Relaxed point defects in In2Cu2ZnS5 (C2221)

Each is one defect in a periodic cell, named by the atoms that it adds and removes. Nearby atoms may have rearranged, and its site needn't be the most stable one. Unless it was free, the lattice is the bulk crystal's, which may come from another functional.

S in place of one Cu atom (Cu15In16S41Zn8, charge +1), loosely relaxed in r2SCAN+rVV10:
80
Lattice="-10.9526 0 0 -5.4763 0 10.9286 -2.7382 13.7745 -5.4643" pbc="T T T"
S -9.762 13.762 -5.449
In -13.668 12.359 -4.094
In -8.199 12.375 -4.103
S -6.638 13.757 -2.758
S -12.398 8.189 -2.673
S -6.922 8.189 -2.654
S -12.131 13.752 -2.725
S -9.554 10.949 -2.605
S -4.088 10.975 -2.577
In -8.222 4.19 -1.359
Zn -10.959 6.897 -1.372
Zn -5.487 6.898 -1.351
Cu -13.677 9.575 -1.373
Cu -8.197 9.586 -1.367
Cu -10.883 12.341 -1.396
Cu -5.445 12.375 -1.365
In -2.794 4.266 -1.289
S -12.287 10.968 -0.2
S -6.8 10.957 -0.184
S -9.494 8.191 -0.095
S -4.014 8.193 -0.08
S -9.692 13.715 -0.048
S -15.199 13.772 0.012
S -9.606 2.777 0.136
S -12.224 5.596 0.101
S -6.765 5.561 0.08
S -4.079 2.772 0.187
In -13.696 12.298 1.305
In -8.19 12.353 1.298
Cu -8.243 1.391 1.353
Cu -2.689 1.391 1.378
Cu -10.948 4.179 1.357
Cu -5.477 4.164 1.365
Zn -13.686 6.897 1.377
Zn -8.219 6.884 1.353
In -10.937 9.585 1.35
In -5.473 9.572 1.364
S -6.83 2.749 2.562
S -12.292 2.79 2.587
S -9.66 5.564 2.648
S -4.189 5.57 2.638
S -17.608 13.739 2.696
S -12.386 8.205 2.799
S -6.922 8.181 2.799
S -15.051 10.972 2.881
S -9.534 10.959 2.856
S -12.235 13.602 2.905
In -8.125 4.22 4.032
In -10.945 1.34 4.065
In -5.457 1.326 4.087
In -13.699 4.184 4.081
Zn -10.944 6.898 4.084
Zn -5.459 6.894 4.077
Cu -13.687 9.581 4.079
Cu -8.192 9.572 4.095
Cu -16.409 12.364 4.091
Cu -10.867 12.266 4.162
S -12.318 10.95 5.311
S -17.794 10.987 5.288
S -14.991 8.213 5.367
S -9.494 8.193 5.378
S -12.308 5.642 5.506
S -6.748 5.589 5.535
S -9.723 13.768 5.46
S -4.089 2.759 5.594
S -9.753 3.016 5.569
Cu -13.68 1.388 6.828
Cu -5.406 4.202 6.769
Zn -13.726 6.93 6.832
Zn -8.22 6.887 6.824
In -16.435 9.596 6.814
In -10.938 9.572 6.843
Cu -11.111 4.325 6.869
S -8.699 1.871 7.313
S -12.332 2.792 8.043
S -6.76 2.94 8.092
S -15.142 5.577 8.121
S -9.679 5.592 8.122
In -5.417 1.313 9.549
In -10.991 1.43 9.613

S in place of one In atom (Cu16In15S41Zn8, charge +1), loosely relaxed in r2SCAN+rVV10:
80
Lattice="-10.9526 0 0 -5.4763 0 10.9286 -2.7382 13.7745 -5.4643" pbc="T T T"
In -8.215 12.383 -4.097
S -13.717 12.265 -3.802
S -12.4 8.216 -2.685
S -6.875 8.246 -2.675
S -12.211 13.665 -2.716
S -9.581 10.974 -2.593
S -3.998 11.095 -2.514
In -8.228 4.171 -1.363
In -2.732 4.176 -1.377
Zn -10.96 6.895 -1.382
Zn -5.477 6.884 -1.384
Cu -13.66 9.592 -1.352
Cu -8.206 9.588 -1.38
Cu -10.948 12.375 -1.376
Cu -5.466 12.406 -1.356
S -6.826 10.985 -0.181
S -9.498 8.203 -0.096
S -4.029 8.21 -0.094
S -12.307 10.989 -0.132
S -9.753 13.773 -0.008
S -12.243 5.579 0.062
S -6.77 5.576 0.062
S -9.599 2.767 0.156
S -4.131 2.817 0.162
Cu -2.738 1.415 1.319
Zn -8.223 6.879 1.348
Cu -8.3 1.308 1.402
Cu -10.95 4.188 1.352
Cu -5.532 4.164 1.38
Zn -13.696 6.878 1.354
In -10.943 9.567 1.37
In -5.472 9.592 1.37
In -13.678 12.39 1.383
In -8.207 12.381 1.351
S -6.905 2.728 2.565
S -12.334 2.81 2.561
S -4.213 5.573 2.637
S -3.945 0.012 2.725
S -9.667 5.581 2.651
S -12.409 8.193 2.804
S -6.928 8.192 2.793
S -15.04 10.979 2.896
S -9.576 10.977 2.87
In -10.996 1.408 4.086
In -5.476 1.399 4.101
In -13.702 4.208 4.093
In -8.222 4.19 4.092
Zn -10.961 6.888 4.091
Zn -5.476 6.891 4.099
Cu -13.675 9.587 4.11
Cu -8.16 9.609 4.112
Cu -16.432 12.366 4.075
Cu -10.905 12.419 4.095
S -17.753 10.979 5.215
S -12.309 11.004 5.296
S -14.968 8.187 5.388
S -9.486 8.202 5.371
S -12.479 0.011 5.49
S -12.236 5.576 5.54
S -6.764 5.565 5.536
S -15.216 13.77 5.455
S -9.59 2.77 5.601
S -4.114 2.802 5.611
Cu -13.704 1.417 6.833
Cu -8.213 1.41 6.822
Cu -10.945 4.175 6.814
Cu -5.472 4.184 6.849
Zn -13.669 6.898 6.837
Zn -8.213 6.876 6.824
In -16.444 9.619 6.774
In -10.916 9.624 6.782
S -12.318 2.794 8.033
S -6.836 2.782 8.036
S -15.125 5.588 8.12
S -9.66 5.569 8.109
S -14.907 0.009 8.179
S -9.411 0.014 8.191
In -5.511 1.346 9.59
In -10.945 1.409 9.561
S -7.105 0.039 10.911

Cu in place of one S atom (Cu17In16S39Zn8, charge +1), relaxed in r2SCAN+rVV10:
80
Lattice="-10.9526 0 0 -5.4763 0 10.9286 -2.7382 13.7745 -5.4643" pbc="T T T"
In -8.368 12.557 -4.273
In -13.722 12.379 -4.095
S -6.729 13.747 -2.775
S -12.382 8.206 -2.651
S -6.915 8.198 -2.667
S -12.109 13.723 -2.728
S -9.511 11.032 -2.609
S -4.096 10.979 -2.571
In -2.775 4.148 -1.365
In -8.153 4.212 -1.413
Zn -10.951 6.879 -1.362
Zn -5.458 6.894 -1.378
Cu -13.668 9.596 -1.363
Cu -8.191 9.596 -1.372
Cu -5.49 12.386 -1.402
Cu -10.877 12.339 -1.337
S -12.305 10.996 -0.156
S -6.826 10.995 -0.162
S -9.497 8.216 -0.089
S -3.989 8.185 -0.087
S -15.218 13.77 -0.044
S -9.549 2.789 0.112
S -12.232 5.535 0.062
S -6.746 5.585 0.075
S -4.136 2.751 0.159
Cu -5.437 4.203 1.346
In -5.464 9.556 1.33
In -13.667 12.413 1.345
Cu -2.761 1.378 1.371
Cu -10.925 4.168 1.363
Zn -13.651 6.874 1.365
Zn -8.214 6.886 1.354
In -10.934 9.606 1.374
In -8.183 12.367 1.381
Cu -8.42 1.628 1.632
S -12.309 2.769 2.55
S -6.795 2.823 2.602
S -9.655 5.574 2.656
S -4.162 5.582 2.657
S -12.372 8.196 2.811
S -6.918 8.201 2.802
S -15.013 10.951 2.857
S -9.569 11.004 2.912
Cu -16.651 12.124 3.83
In -10.934 1.408 4.088
In -5.445 1.369 4.117
In -13.669 4.177 4.086
In -8.203 4.215 4.122
Zn -10.932 6.893 4.117
Zn -5.468 6.889 4.093
Cu -13.643 9.574 4.117
Cu -8.198 9.595 4.096
Cu -10.986 12.392 4.083
S -12.367 11.038 5.301
S -14.964 8.193 5.38
S -9.506 8.237 5.403
S -17.772 10.97 5.359
S -6.989 0 5.508
S -12.223 5.553 5.546
S -9.751 13.77 5.459
S -9.562 2.78 5.617
S -4.09 2.789 5.622
S -6.755 5.593 5.553
Cu -13.628 1.436 6.793
Cu -10.939 4.16 6.843
Cu -5.469 4.185 6.819
Zn -13.681 6.875 6.819
Zn -8.21 6.91 6.835
In -10.997 9.645 6.819
Cu -8.218 1.388 6.856
In -16.357 9.572 6.883
S -6.834 2.794 8.03
S -12.265 2.748 8.072
S -15.131 5.571 8.115
S -9.65 5.577 8.114
S -9.467 0.036 8.225
S -14.835 0.051 8.208
In -5.51 1.397 9.56
In -11.084 1.242 9.729
Cu -13.05 0.015 10.9

Cu in place of one S atom (Cu17In16S39Zn8, charge -1), loosely relaxed in r2SCAN+rVV10:
80
Lattice="-10.9526 0 0 -5.4763 0 10.9286 -2.7382 13.7745 -5.4643" pbc="T T T"
Cu -10.41 13.648 -4.971
In -13.684 12.355 -4.157
In -8.463 12.331 -4.139
S -11.86 13.665 -3
S -6.712 13.676 -2.747
S -6.871 8.145 -2.648
S -12.391 8.194 -2.637
S -4.047 10.992 -2.563
S -9.505 10.763 -2.377
In -8.154 4.214 -1.463
Zn -10.973 6.851 -1.352
Zn -5.426 6.854 -1.356
Cu -10.837 12.329 -1.371
Cu -5.452 12.369 -1.371
In -2.847 4.044 -1.324
Cu -13.647 9.597 -1.335
Cu -8.098 9.43 -1.223
S -4.01 8.207 -0.067
S -12.304 11.025 -0.145
S -6.801 10.967 -0.126
S -1.517 0.008 -0.002
S -12.323 5.55 0.042
S -9.512 8.107 -0.006
S -4.237 2.648 0.111
S -9.691 2.968 0.063
S -6.743 5.557 0.076
Cu -5.398 4.168 1.324
Cu -2.829 1.362 1.371
Cu -11.051 4.245 1.408
Zn -8.194 6.819 1.401
Zn -13.686 6.883 1.373
In -10.933 9.607 1.356
In -5.443 9.583 1.401
In -8.21 12.372 1.357
In -13.629 12.462 1.394
Cu -8.505 1.892 1.569
S -12.346 2.745 2.539
S -6.8 2.856 2.626
S -9.667 5.551 2.697
S -4.17 5.572 2.667
S -12.382 8.206 2.796
S -6.914 8.18 2.815
S -14.982 10.971 2.891
S -9.586 11.009 2.907
In -10.815 1.331 3.932
Cu -16.523 12.255 3.92
In -5.45 1.319 4.071
In -13.672 4.143 4.096
Zn -10.943 6.911 4.105
Zn -5.456 6.885 4.111
Cu -13.617 9.592 4.147
Cu -8.214 9.587 4.093
Cu -11.016 12.409 4.089
In -8.219 4.187 4.171
S -17.742 10.941 5.3
S -12.403 0.011 5.392
S -14.971 8.211 5.39
S -9.482 8.195 5.411
S -12.286 10.98 5.364
S -7.034 0.014 5.507
S -12.244 5.584 5.515
S -9.595 2.739 5.607
S -4.124 2.766 5.601
S -6.749 5.583 5.562
Cu -13.61 1.41 6.769
Cu -10.914 4.208 6.775
Cu -5.473 4.156 6.837
Zn -13.688 6.889 6.819
Cu -8.306 1.349 6.925
Zn -8.192 6.883 6.861
In -16.361 9.6 6.912
In -10.941 9.609 6.853
S -12.296 2.849 7.961
S -6.858 2.771 8.035
S -9.633 5.549 8.118
S -15.152 5.597 8.098
S -14.853 0.03 8.156
S -9.58 0.088 8.362
In -5.469 1.39 9.545
In -11.579 1.161 9.82

Cu in place of one S atom (Cu17In16S39Zn8, charge -3), loosely relaxed in r2SCAN+rVV10:
80
Lattice="-10.9526 0 0 -5.4763 0 10.9286 -2.7382 13.7745 -5.4643" pbc="T T T"
Cu -10.239 13.595 -5.21
In -8.395 12.182 -4.428
In -13.601 12.767 -3.722
S -11.287 13.77 -3.256
S -6.782 13.638 -2.844
S -6.861 8.15 -2.674
S -12.403 8.216 -2.642
S -9.446 10.78 -2.467
S -4.082 10.992 -2.531
In -8.189 4.24 -1.456
Cu -10.746 12.384 -1.463
In -2.794 4.079 -1.374
Zn -5.425 6.845 -1.398
Zn -10.964 6.889 -1.385
Cu -5.52 12.388 -1.386
Cu -8.108 9.437 -1.253
Cu -13.634 9.652 -1.318
S -12.287 11.132 -0.182
S -4.001 8.192 -0.101
S -6.842 10.954 -0.122
S -1.529 0.004 0.027
S -12.3 5.581 0.008
S -9.518 8.133 -0.023
S -4.15 2.759 0.132
S -9.695 3.022 0.093
S -6.758 5.604 0.066
S -15.39 13.74 0.13
Cu -8.044 1.971 1.154
Cu -5.345 4.282 1.308
In -10.924 9.696 1.309
Cu -2.809 1.37 1.399
Cu -11.081 4.266 1.434
Zn -13.666 6.894 1.35
Zn -8.204 6.856 1.415
In -5.452 9.566 1.354
In -8.128 12.431 1.41
In -13.703 12.507 1.417
S -12.407 2.822 2.569
S -6.709 2.987 2.634
S -9.662 5.558 2.689
S -4.156 5.657 2.689
S -12.347 8.22 2.735
S -6.936 8.225 2.829
S -14.998 10.899 2.879
S -9.556 11.032 2.882
In -11.038 0.986 3.796
In -5.472 1.295 3.996
Cu -16.586 12.036 3.982
In -13.711 4.154 4.112
Zn -10.949 6.915 4.081
Zn -5.506 6.897 4.124
Cu -13.618 9.535 4.127
Cu -8.218 9.645 4.146
Cu -10.971 12.458 4.057
In -8.288 4.098 4.169
S -12.135 10.851 5.245
S -15.021 8.238 5.397
S -9.462 8.155 5.39
S -6.974 0.015 5.532
S -9.697 2.597 5.468
S -6.785 5.55 5.548
S -12.255 5.606 5.507
S -17.942 11.036 5.475
S -4.156 2.743 5.594
Cu -10.888 4.14 6.668
Cu -5.492 4.141 6.828
Zn -13.697 6.925 6.797
Cu -8.352 1.349 6.873
Cu -13.707 1.472 6.918
Zn -8.181 6.876 6.855
In -10.848 9.6 6.866
In -16.43 9.691 6.886
S -6.858 2.735 8.022
S -12.299 2.912 7.968
S -9.644 5.524 8.07
S -15.164 5.615 8.063
S -14.826 0.01 8.342
S -9.588 0.113 8.36
In -5.498 1.399 9.632
In -11.491 1.358 9.906

Cu in place of one S atom (Cu17In16S39Zn8, charge -2, atomic moments summing to 0.7 μB), loosely relaxed in r2SCAN+rVV10:
80
Lattice="-10.9526 0 0 -5.4763 0 10.9286 -2.7382 13.7745 -5.4643" pbc="T T T"
Cu -10.186 13.634 -5.232
In -8.29 12.352 -4.212
In -13.634 12.766 -3.754
S -11.256 13.559 -3.301
S -12.387 8.218 -2.66
S -6.844 8.153 -2.68
S -6.689 13.714 -2.74
S -9.411 10.776 -2.499
S -4.068 11.004 -2.542
In -2.824 4.079 -1.364
In -8.167 4.224 -1.434
Zn -10.971 6.882 -1.382
Zn -5.42 6.857 -1.387
Cu -10.723 12.311 -1.411
Cu -8.095 9.426 -1.267
Cu -13.638 9.626 -1.346
Cu -5.468 12.369 -1.328
S -12.281 11.087 -0.188
S -3.999 8.208 -0.088
S -6.838 10.954 -0.121
S -1.543 0.006 0.015
S -12.311 5.57 0.013
S -9.519 8.14 -0.034
S -4.213 2.719 0.107
S -9.685 2.97 0.086
S -6.755 5.606 0.072
Cu -5.393 4.239 1.314
In -10.933 9.655 1.327
Cu -2.803 1.409 1.365
Cu -8.343 1.877 1.442
Cu -11.052 4.264 1.409
Zn -13.681 6.886 1.359
Zn -8.203 6.869 1.406
In -5.447 9.578 1.372
In -8.175 12.408 1.38
In -13.685 12.471 1.379
S -12.408 2.845 2.553
S -6.756 2.928 2.623
S -9.668 5.578 2.681
S -4.18 5.626 2.671
S -12.375 8.223 2.761
S -6.926 8.221 2.823
S -15.016 10.957 2.9
S -9.564 11.01 2.883
In -11.023 1.037 3.779
Cu -16.684 12.102 3.896
In -5.454 1.354 4.058
In -13.698 4.183 4.105
Zn -10.946 6.93 4.093
Zn -5.499 6.89 4.114
Cu -13.64 9.568 4.133
Cu -8.181 9.645 4.14
Cu -10.965 12.405 4.082
In -8.293 4.127 4.16
S -12.227 10.919 5.299
S -15.013 8.222 5.39
S -9.466 8.191 5.391
S -17.913 11.051 5.444
S -6.986 0.019 5.503
S -9.707 2.625 5.462
S -12.246 5.611 5.517
S -6.793 5.559 5.539
S -12.589 -0.001 5.579
S -4.14 2.796 5.615
Cu -10.908 4.143 6.695
Cu -8.328 1.391 6.822
Cu -5.498 4.181 6.839
Zn -13.693 6.919 6.811
Cu -13.687 1.494 6.886
Zn -8.192 6.885 6.852
In -10.87 9.627 6.851
In -16.42 9.684 6.855
S -6.874 2.767 8.012
S -12.274 2.868 8.011
S -9.651 5.533 8.076
S -15.145 5.605 8.092
S -14.879 0.045 8.252
S -9.499 0.058 8.278
In -5.528 1.4 9.593
In -11.346 1.182 9.744

Cu in place of one In atom (Cu17In15S40Zn8, charge -2), loosely relaxed in r2SCAN+rVV10:
80
Lattice="-10.9526 0 0 -5.4763 0 10.9286 -2.7382 13.7745 -5.4643" pbc="T T T"
S -4.191 13.659 -5.351
Cu -13.693 12.378 -4.099
In -8.214 12.372 -4.101
S -12.239 13.661 -2.847
S -12.395 8.211 -2.666
S -6.891 8.222 -2.679
S -3.99 11.1 -2.655
S -9.581 10.972 -2.58
In -8.237 4.162 -1.361
In -2.732 4.163 -1.376
Zn -10.957 6.902 -1.39
Zn -5.484 6.896 -1.378
Cu -13.73 9.629 -1.418
Cu -8.197 9.592 -1.372
Cu -10.991 12.404 -1.426
Cu -5.422 12.353 -1.416
S -12.324 10.985 -0.17
S -6.837 11.006 -0.169
S -9.505 8.203 -0.08
S -4.025 8.207 -0.088
S -9.757 13.759 -0.008
S -12.24 5.576 0.062
S -6.771 5.571 0.067
S -9.586 2.777 0.159
S -4.095 2.782 0.164
Cu -2.701 1.337 1.324
In -13.696 12.389 1.348
Cu -8.258 1.341 1.403
Cu -10.955 4.174 1.365
Cu -5.478 4.173 1.364
Zn -13.696 6.885 1.354
Zn -8.216 6.888 1.365
In -10.953 9.623 1.362
In -5.478 9.611 1.36
In -8.208 12.39 1.378
S -12.322 2.777 2.572
S -6.86 2.782 2.566
S -3.945 0 2.733
S -9.665 5.579 2.662
S -4.183 5.573 2.66
S -12.149 13.756 2.738
S -12.404 8.201 2.799
S -6.928 8.204 2.806
S -15.068 11.002 2.894
S -9.575 10.981 2.894
In -10.883 1.293 3.994
In -5.487 1.378 4.089
In -13.672 4.163 4.091
In -8.226 4.163 4.104
Zn -10.95 6.908 4.11
Zn -5.475 6.898 4.101
Cu -13.704 9.591 4.1
Cu -8.167 9.626 4.147
Cu -16.482 12.353 4.141
Cu -10.901 12.4 4.148
S -12.322 10.976 5.302
S -15.009 8.217 5.404
S -9.508 8.212 5.392
S -17.916 11.101 5.38
S -12.479 0.019 5.453
S -12.251 5.583 5.541
S -6.772 5.569 5.536
S -9.605 2.765 5.601
S -4.115 2.791 5.616
Cu -13.69 1.394 6.831
Cu -8.215 1.391 6.832
Cu -10.95 4.176 6.818
Cu -5.481 4.176 6.84
Zn -13.687 6.929 6.829
Zn -8.215 6.904 6.828
In -16.524 9.704 6.766
In -10.856 9.708 6.889
S -12.314 2.792 8.045
S -6.824 2.766 8.059
S -15.127 5.583 8.112
S -9.658 5.571 8.118
S -14.903 0.018 8.204
In -10.94 1.378 9.566
In -5.545 1.291 9.663
S -12.485 -0.001 10.921

Cu in place of one In atom (Cu17In15S40Zn8, charge -1, atomic moments summing to 0.9 μB), relaxed in r2SCAN+rVV10:
80
Lattice="-10.9526 0 0 -5.4763 0 10.9286 -2.7382 13.7745 -5.4643" pbc="T T T"
S -4.176 13.671 -5.329
Cu -13.691 12.371 -4.096
In -8.213 12.37 -4.099
S -12.253 13.676 -2.867
S -12.402 8.205 -2.667
S -6.896 8.218 -2.674
S -6.68 13.772 -2.731
S -9.595 10.973 -2.589
S -3.999 11.095 -2.649
In -8.228 4.167 -1.368
In -2.73 4.167 -1.374
Zn -10.957 6.898 -1.387
Zn -5.483 6.89 -1.378
Cu -13.724 9.634 -1.414
Cu -8.203 9.598 -1.377
Cu -11.004 12.413 -1.441
Cu -5.416 12.359 -1.409
S -12.324 10.991 -0.17
S -6.838 11.006 -0.175
S -9.502 8.202 -0.082
S -4.03 8.21 -0.089
S -9.775 13.765 -0.029
S -12.24 5.576 0.065
S -6.77 5.57 0.069
S -9.584 2.781 0.157
S -4.093 2.778 0.166
Cu -2.697 1.353 1.323
Cu -8.256 1.352 1.402
Cu -10.954 4.177 1.365
Cu -5.477 4.175 1.364
Zn -13.697 6.886 1.351
Zn -8.214 6.887 1.366
In -10.954 9.605 1.362
In -5.479 9.612 1.36
In -13.687 12.386 1.367
In -8.218 12.387 1.358
S -12.324 2.783 2.575
S -6.861 2.78 2.564
S -9.666 5.579 2.66
S -4.185 5.575 2.657
S -12.405 8.199 2.801
S -6.924 8.208 2.806
S -12.129 13.762 2.759
S -15.068 11.001 2.899
S -9.578 10.986 2.892
In -10.906 1.309 4.011
In -5.48 1.386 4.085
In -13.682 4.172 4.099
In -8.228 4.167 4.102
Zn -10.95 6.904 4.109
Zn -5.477 6.894 4.102
Cu -13.697 9.596 4.101
Cu -8.168 9.633 4.139
Cu -16.49 12.358 4.133
Cu -10.893 12.408 4.168
S -12.311 10.974 5.315
S -15.007 8.218 5.399
S -9.502 8.21 5.39
S -17.907 11.097 5.379
S -12.472 0.009 5.467
S -12.25 5.583 5.541
S -6.769 5.56 5.538
S -15.227 13.767 5.457
S -9.605 2.758 5.599
S -4.117 2.785 5.617
Cu -13.689 1.397 6.829
Cu -8.215 1.397 6.831
Cu -10.95 4.175 6.813
Cu -5.479 4.174 6.847
Zn -13.69 6.924 6.828
Zn -8.216 6.89 6.825
In -16.525 9.676 6.765
In -10.858 9.679 6.892
S -12.311 2.787 8.042
S -6.824 2.757 8.062
S -15.128 5.582 8.114
S -9.659 5.562 8.117
S -14.91 0.011 8.188
In -5.521 1.306 9.649
In -10.947 1.385 9.571

Zn in place of one S atom (Cu16In16S39Zn9, charge +2), relaxed in r2SCAN+rVV10:
80
Lattice="-10.9526 0 0 -5.4763 0 10.9286 -2.7382 13.7745 -5.4643" pbc="T T T"
In -13.739 12.378 -4.087
In -8.268 12.424 -4.136
S -12.396 8.198 -2.652
S -6.915 8.191 -2.665
S -12.128 13.72 -2.713
S -6.694 13.762 -2.75
S -4.105 10.97 -2.569
S -9.535 10.98 -2.549
In -8.167 4.239 -1.409
In -2.75 4.183 -1.364
Zn -10.954 6.885 -1.365
Zn -5.455 6.894 -1.371
Cu -13.673 9.592 -1.363
Cu -5.465 12.388 -1.384
Cu -8.179 9.563 -1.34
Cu -10.897 12.335 -1.336
S -6.817 10.992 -0.167
S -9.504 8.204 -0.078
S -3.987 8.185 -0.084
S -12.317 10.99 -0.15
S -9.731 13.766 0.03
S -9.562 2.791 0.096
S -12.219 5.546 0.074
S -6.746 5.584 0.078
S -4.116 2.769 0.163
Cu -5.444 4.198 1.348
In -5.458 9.552 1.336
In -13.681 12.399 1.345
Cu -2.748 1.389 1.377
Cu -10.917 4.169 1.363
Zn -13.655 6.873 1.371
Zn -8.21 6.887 1.362
In -10.943 9.599 1.377
In -8.197 12.351 1.363
Cu -8.461 1.617 1.619
S -12.306 2.779 2.554
S -6.814 2.805 2.58
S -9.654 5.574 2.655
S -4.171 5.578 2.653
S -12.381 8.197 2.814
S -6.915 8.205 2.805
S -15.03 10.967 2.877
S -9.569 10.999 2.908
Cu -16.672 12.15 3.849
In -10.946 1.423 4.1
In -5.46 1.38 4.115
In -13.675 4.188 4.083
In -8.202 4.219 4.112
Zn -10.935 6.893 4.109
Zn -5.465 6.89 4.091
Cu -13.645 9.583 4.114
Cu -8.19 9.601 4.095
Cu -10.978 12.382 4.083
S -12.345 11.019 5.298
S -12.483 0.006 5.435
S -14.963 8.198 5.376
S -9.492 8.226 5.388
S -17.775 10.976 5.371
S -12.232 5.565 5.542
S -6.753 5.589 5.546
S -9.759 13.77 5.462
S -9.558 2.782 5.619
S -4.106 2.8 5.614
Cu -13.66 1.441 6.784
Cu -8.201 1.389 6.838
Cu -10.938 4.183 6.818
Cu -5.476 4.191 6.819
Zn -13.689 6.881 6.818
Zn -8.212 6.896 6.827
In -10.974 9.604 6.819
In -16.368 9.548 6.881
S -12.3 2.79 8.018
S -6.843 2.8 8.028
S -15.141 5.578 8.109
S -9.653 5.576 8.116
S -9.438 0.017 8.199
S -14.859 0.05 8.189
In -10.985 1.373 9.589
In -5.528 1.393 9.55
Zn -13.002 0.015 10.912

Zn in place of one S atom (Cu16In16S39Zn9, charge -2), loosely relaxed in r2SCAN+rVV10:
80
Lattice="-10.9526 0 0 -5.4763 0 10.9286 -2.7382 13.7745 -5.4643" pbc="T T T"
In -13.76 12.398 -4.205
In -8.205 12.405 -4.135
S -6.663 13.753 -2.752
S -12.394 8.194 -2.709
S -6.919 8.188 -2.687
S -12.159 13.575 -2.7
S -9.544 10.953 -2.624
S -4.091 10.985 -2.596
In -2.706 4.119 -1.451
Zn -10.919 6.875 -1.446
Zn -5.441 6.899 -1.397
Cu -13.663 9.591 -1.426
Cu -8.19 9.576 -1.387
Cu -5.444 12.378 -1.369
Cu -10.881 12.279 -1.337
In -8.448 3.97 -1.047
S -12.322 10.959 -0.164
S -6.848 10.99 -0.189
S -9.509 8.203 -0.112
S -3.993 8.231 -0.106
S -12.252 5.584 0.017
S -6.698 5.652 0.028
S -9.733 13.758 -0.025
S -4.11 2.789 0.11
Zn -9.589 2.747 1.052
Cu -2.748 1.354 1.286
Cu -5.461 4.226 1.29
Zn -13.699 6.883 1.332
Zn -8.142 6.905 1.286
In -10.954 9.569 1.348
In -5.47 9.604 1.326
In -13.715 12.427 1.282
In -8.193 12.401 1.387
Cu -7.9 1.087 1.71
Cu -11.194 4.485 1.672
S -12.468 2.836 2.558
S -6.672 2.757 2.595
S -4.2 5.609 2.639
S -9.65 5.757 2.696
S -12.189 13.767 2.685
S -12.427 8.203 2.787
S -6.925 8.239 2.781
S -15.049 11.004 2.831
S -9.601 10.968 2.855
In -10.875 1.475 3.91
In -8.287 4.095 3.953
Cu -11.039 12.32 4.032
Cu -16.445 12.391 4.02
In -13.782 4.201 4.146
Zn -5.529 6.883 4.077
Zn -10.99 6.968 4.149
Cu -13.753 9.569 4.061
Cu -8.221 9.606 4.078
In -5.363 1.377 4.177
S -12.382 10.938 5.278
S -17.787 10.995 5.261
S -12.436 0.075 5.353
S -15.006 8.168 5.368
S -9.506 8.246 5.403
S -9.856 13.678 5.388
S -6.819 5.517 5.452
S -12.252 5.583 5.525
S -9.619 2.793 5.596
S -4.098 2.803 5.721
Cu -13.605 1.375 6.846
Cu -8.215 1.397 6.796
Cu -10.963 4.187 6.84
Zn -8.197 6.861 6.77
In -16.438 9.601 6.785
In -10.975 9.625 6.836
Cu -5.547 4.21 6.861
Zn -13.726 6.84 6.853
S -6.831 2.718 8.031
S -12.35 2.857 8.044
S -14.9 0.006 8.145
S -15.128 5.549 8.12
S -9.632 5.586 8.088
In -10.976 1.455 9.471
In -16.208 1.553 9.851
S -12.484 0.004 10.874

Zn in place of one S atom (Cu16In16S39Zn9, charge -4), loosely relaxed in r2SCAN+rVV10:
80
Lattice="-10.9526 0 0 -5.4763 0 10.9286 -2.7382 13.7745 -5.4643" pbc="T T T"
S -4.281 13.767 -5.451
Zn -10.156 13.731 -5.439
In -8.396 12.235 -4.411
In -13.647 12.743 -3.769
S -11.327 13.764 -3.442
S -6.788 13.664 -2.839
S -12.424 8.188 -2.606
S -6.905 8.179 -2.628
S -9.466 10.802 -2.529
S -4.136 10.986 -2.51
Cu -10.891 12.326 -1.596
In -2.684 4.146 -1.408
In -8.25 4.154 -1.401
Zn -5.471 6.839 -1.384
Zn -10.955 6.884 -1.365
Cu -13.703 9.612 -1.306
Cu -5.586 12.365 -1.339
Cu -8.106 9.559 -1.203
S -12.347 11.105 -0.195
S -4.08 8.183 -0.064
S -9.831 2.885 -0.036
S -9.515 8.161 -0.046
S -6.991 11.119 0.018
S -12.275 5.613 0.06
S -6.805 5.584 0.068
S -4.003 2.91 0.207
S -15.405 13.726 0.159
Cu -8.195 2.062 1.23
Cu -5.381 4.319 1.33
In -5.574 9.638 1.322
In -10.95 9.69 1.303
Cu -2.763 1.366 1.403
Cu -11.046 4.186 1.392
Zn -13.716 6.888 1.371
Zn -8.242 6.857 1.407
In -13.737 12.478 1.453
In -8.27 12.848 1.647
S -12.372 2.803 2.62
S -6.715 2.978 2.631
S -9.672 5.522 2.674
S -4.153 5.62 2.744
S -12.344 8.17 2.732
S -6.951 8.19 2.823
S -14.946 10.764 2.86
S -9.611 10.967 2.864
S -16.842 13.764 3.492
In -11.046 0.928 3.829
In -5.528 1.26 4.044
Zn -10.972 6.854 4.073
Zn -5.516 6.89 4.128
Cu -8.305 9.559 4.093
Cu -10.963 12.399 4.066
In -13.723 4.079 4.176
In -8.301 4.08 4.174
Cu -13.582 9.444 4.162
Cu -16.439 11.692 4.233
S -7.205 0.017 5.329
S -12.197 10.844 5.28
S -9.526 8.109 5.408
S -15.025 8.193 5.425
S -9.755 2.623 5.465
S -6.797 5.54 5.546
S -12.288 5.595 5.529
S -7.099 10.868 5.525
S -4.125 2.635 5.681
Cu -10.882 4.187 6.685
Cu -8.348 1.369 6.826
Cu -5.476 4.12 6.8
Zn -13.705 6.905 6.851
Zn -8.191 6.873 6.857
In -16.453 9.631 6.897
In -10.881 9.587 6.879
Cu -13.625 1.39 7.109
S -6.888 2.757 7.982
S -12.227 2.95 8.031
S -15.171 5.585 8.089
S -9.646 5.55 8.096
S -9.547 0.093 8.338
In -5.454 1.027 9.267
In -11.174 1.514 9.927
